Relaxed structures from a DFT study of Sc on Ir's site at the 1/2⟨110⟩ edge dislocation in Ir (Fm-3m)

They can include metastable forms and reference structures, such as a clean host or a free molecule. Learned potentials proposed many of the starting structures, and made any amorphous part.

The defect in the perfect supercell (Ir287Sc), relaxed in PBEsol with the first 48 atoms held:
288
Lattice="21.6691 0 0 10.8345 19.9043 0 0 0 9.383" pbc="T T T"
Ir 5.417 6.635 0
Ir 8.126 6.635 0
Ir 10.835 6.635 0
Ir 13.543 6.635 0
Ir 9.48 2.212 0.782
Ir 17.606 8.846 0.782
Ir 20.315 8.846 0.782
Ir 23.023 8.846 0.782
Ir 20.315 15.481 0.782
Ir 8.126 4.423 1.564
Ir 10.835 4.423 1.564
Ir 18.96 11.058 1.564
Ir 21.669 11.058 1.564
Ir 9.48 0 2.346
Ir 6.772 6.635 2.346
Ir 9.48 6.635 2.346
Ir 12.189 6.635 2.346
Ir 20.315 13.27 2.346
Ir 16.252 8.846 3.128
Ir 18.96 8.846 3.128
Ir 21.669 8.846 3.128
Ir 24.378 8.846 3.128
Ir 9.48 4.423 3.91
Ir 20.315 11.058 3.91
Ir 5.417 6.635 4.692
Ir 8.126 6.635 4.692
Ir 10.835 6.635 4.692
Ir 13.543 6.635 4.692
Ir 9.48 2.212 5.473
Ir 17.606 8.846 5.473
Ir 20.315 8.846 5.473
Ir 23.023 8.846 5.473
Ir 20.315 15.481 5.473
Ir 8.126 4.423 6.255
Ir 10.835 4.423 6.255
Ir 18.96 11.058 6.255
Ir 21.669 11.058 6.255
Ir 9.48 0 7.037
Ir 6.772 6.635 7.037
Ir 9.48 6.635 7.037
Ir 12.189 6.635 7.037
Ir 20.315 13.27 7.037
Ir 16.252 8.846 7.819
Ir 18.96 8.846 7.819
Ir 21.669 8.846 7.819
Ir 24.378 8.846 7.819
Ir 9.48 4.423 8.601
Ir 20.315 11.058 8.601
Ir 0.009 0.017 0.005
Ir 2.709 0.001 0
Ir 5.42 0.002 0.002
Ir 8.128 0 0
Ir 10.833 -0.001 -0.001
Ir 13.54 0.003 0.002
Ir 16.25 0.001 -0.001
Ir 18.951 0.015 0.005
Ir 16.251 6.636 0
Ir 18.961 6.636 0
Ir 21.669 6.636 0.001
Ir 24.378 6.636 0
Ir 8.126 13.268 0.001
Ir 10.834 13.268 0.001
Ir 13.542 13.27 -0.001
Ir 16.253 13.269 -0.001
Ir 18.961 13.269 -0.001
Ir 21.668 13.269 0
Ir 24.377 13.269 -0.001
Ir 27.087 13.27 -0.001
Ir 1.367 2.234 0.788
Ir 4.067 2.213 0.783
Ir 6.773 2.212 0.783
Ir 12.187 2.212 0.783
Ir 14.893 2.213 0.783
Ir 17.592 2.234 0.788
Ir 20.314 2.213 0.78
Ir 6.771 8.845 0.782
Ir 9.48 8.845 0.781
Ir 12.189 8.845 0.783
Ir 14.897 8.845 0.783
Ir 25.732 8.845 0.783
Ir 9.479 15.467 0.793
Ir 12.179 15.487 0.776
Ir 14.897 15.482 0.779
Ir 17.608 15.48 0.782
Ir 23.022 15.48 0.782
Ir 25.732 15.482 0.779
Ir 28.45 15.487 0.776
Ir 2.708 4.422 1.563
Ir 5.419 4.425 1.564
Ir 13.542 4.425 1.564
Ir 16.252 4.422 1.563
Ir 18.961 4.428 1.563
Ir 21.668 4.428 1.563
Ir 8.125 11.054 1.564
Ir 10.836 11.054 1.564
Ir 13.543 11.058 1.563
Ir 16.253 11.057 1.563
Ir 24.377 11.057 1.563
Ir 27.086 11.058 1.563
Ir 10.842 17.694 1.575
Ir 13.542 17.694 1.566
Ir 16.257 17.692 1.567
Ir 18.962 17.693 1.563
Ir 21.667 17.693 1.564
Ir 24.372 17.692 1.567
Ir 27.086 17.694 1.567
Ir 29.786 17.693 1.576
Ir 1.356 0.003 2.343
Ir 4.062 0 2.344
Ir 6.773 0.001 2.346
Ir 12.187 0.001 2.346
Ir 14.897 0.001 2.344
Ir 17.604 0.003 2.342
Ir 4.063 6.633 2.346
Ir 14.898 6.633 2.346
Ir 17.605 6.636 2.346
Ir 20.315 6.634 2.348
Ir 23.025 6.636 2.346
Ir 12.188 13.271 2.346
Ir 14.899 13.269 2.345
Ir 17.607 13.269 2.345
Ir 23.023 13.269 2.345
Ir 25.731 13.269 2.345
Ir 28.442 13.27 2.345
Ir 31.149 19.897 2.337
Ir 9.48 13.249 2.362
Ir 2.712 2.212 3.131
Ir 5.418 2.212 3.129
Ir 8.126 2.212 3.128
Ir 10.834 2.212 3.128
Ir 13.542 2.212 3.128
Ir 16.248 2.212 3.131
Ir 18.959 2.212 3.121
Ir 21.671 2.213 3.122
Ir 5.418 8.848 3.128
Ir 8.126 8.845 3.128
Ir 10.834 8.844 3.128
Ir 13.542 8.848 3.128
Ir 10.834 15.483 3.131
Ir 13.545 15.479 3.124
Ir 16.253 15.481 3.127
Ir 18.961 15.481 3.127
Ir 21.668 15.481 3.127
Ir 24.376 15.48 3.127
Ir 27.085 15.48 3.125
Ir 29.795 15.482 3.131
Ir 4.064 4.424 3.91
Ir 6.772 4.423 3.91
Ir 12.188 4.423 3.91
Ir 14.896 4.424 3.91
Ir 17.605 4.425 3.909
Ir 20.315 4.422 3.91
Ir 23.024 4.424 3.91
Ir 6.771 11.057 3.909
Ir 9.48 11.059 3.909
Ir 12.19 11.056 3.91
Ir 14.899 11.057 3.909
Ir 17.607 11.058 3.909
Ir 23.023 11.058 3.909
Ir 25.731 11.057 3.909
Ir 12.216 17.692 3.91
Ir 14.907 17.693 3.91
Ir 17.609 17.693 3.909
Ir 20.315 17.693 3.91
Ir 23.02 17.692 3.91
Ir 25.723 17.692 3.909
Ir 28.413 17.693 3.909
Ir 31.149 17.693 3.91
Ir 0 -0.001 4.688
Ir 2.71 0.001 4.694
Ir 5.419 0.001 4.692
Ir 8.126 0.001 4.692
Ir 10.834 0.001 4.692
Ir 13.542 0 4.692
Ir 16.25 0.002 4.695
Ir 18.961 -0.002 4.688
Ir 16.253 6.633 4.691
Ir 18.961 6.637 4.691
Ir 21.669 6.636 4.691
Ir 24.377 6.633 4.691
Ir 8.124 13.268 4.697
Ir 10.836 13.269 4.698
Ir 13.547 13.269 4.688
Ir 16.253 13.27 4.691
Ir 18.961 13.27 4.691
Ir 21.669 13.269 4.691
Ir 24.377 13.269 4.691
Ir 27.083 13.269 4.688
Ir 1.353 2.211 5.474
Ir 4.064 2.212 5.475
Ir 6.772 2.212 5.474
Ir 12.188 2.212 5.474
Ir 14.896 2.212 5.475
Ir 17.607 2.21 5.473
Ir 20.314 2.232 5.457
Ir 6.77 8.845 5.473
Ir 9.48 8.847 5.472
Ir 12.19 8.845 5.473
Ir 14.897 8.848 5.473
Ir 25.732 8.848 5.473
Ir 9.481 15.489 5.482
Ir 12.191 15.477 5.477
Ir 14.898 15.48 5.475
Ir 17.608 15.48 5.473
Ir 23.022 15.48 5.473
Ir 25.732 15.481 5.475
Ir 28.439 15.478 5.477
Ir 10.844 17.692 6.243
Ir 29.788 17.692 6.244
Ir 2.709 4.423 6.256
Ir 5.418 4.424 6.256
Ir 13.543 4.424 6.256
Ir 16.252 4.423 6.256
Ir 18.959 4.427 6.255
Ir 21.67 4.427 6.255
Ir 8.127 11.053 6.256
Ir 10.834 11.053 6.256
Ir 13.543 11.059 6.256
Ir 16.253 11.056 6.255
Ir 24.376 11.056 6.255
Ir 27.087 11.059 6.256
Ir 13.543 17.692 6.253
Ir 16.257 17.693 6.252
Ir 18.963 17.693 6.255
Ir 21.667 17.693 6.256
Ir 24.373 17.693 6.252
Ir 27.088 17.692 6.253
Ir 4.063 -0.001 7.04
Ir 6.773 0.001 7.037
Ir 12.187 0.001 7.037
Ir 14.898 -0.001 7.04
Ir 20.315 0.014 7.026
Ir 4.063 6.636 7.037
Ir 14.898 6.636 7.037
Ir 17.606 6.636 7.036
Ir 20.315 6.636 7.038
Ir 23.024 6.636 7.037
Ir 12.203 13.247 7.031
Ir 28.427 13.247 7.031
Ir 9.481 13.268 7.039
Ir 14.902 13.268 7.037
Ir 17.608 13.269 7.036
Ir 23.022 13.269 7.036
Ir 25.728 13.268 7.037
Ir 12.179 19.898 7.043
Ir 28.45 19.898 7.044
Ir 2.708 2.211 7.82
Ir 5.418 2.212 7.82
Ir 8.126 2.212 7.819
Ir 10.834 2.212 7.82
Ir 13.542 2.212 7.82
Ir 16.253 2.211 7.82
Ir 18.961 2.213 7.818
Ir 21.669 2.213 7.818
Ir 5.417 8.845 7.819
Ir 8.126 8.845 7.819
Ir 10.834 8.845 7.819
Ir 13.544 8.845 7.819
Ir 10.844 15.466 7.814
Ir 13.545 15.48 7.82
Ir 16.255 15.478 7.817
Ir 18.962 15.482 7.82
Ir 21.667 15.481 7.819
Ir 24.375 15.479 7.818
Ir 27.085 15.48 7.819
Ir 29.786 15.465 7.814
Ir 4.064 4.424 8.601
Ir 6.772 4.423 8.601
Ir 12.188 4.423 8.601
Ir 14.897 4.424 8.6
Ir 17.605 4.428 8.599
Ir 20.315 4.421 8.6
Ir 23.024 4.428 8.599
Ir 6.771 11.053 8.603
Ir 9.48 11.06 8.602
Ir 12.19 11.053 8.603
Ir 14.898 11.057 8.602
Ir 17.607 11.058 8.601
Ir 23.023 11.058 8.601
Ir 25.731 11.057 8.602
Ir 12.208 17.692 8.601
Ir 14.922 17.693 8.599
Ir 17.602 17.692 8.601
Ir 20.315 17.693 8.601
Ir 23.028 17.693 8.601
Ir 25.707 17.692 8.603
Ir 28.421 17.693 8.601
Sc 31.149 17.693 8.601
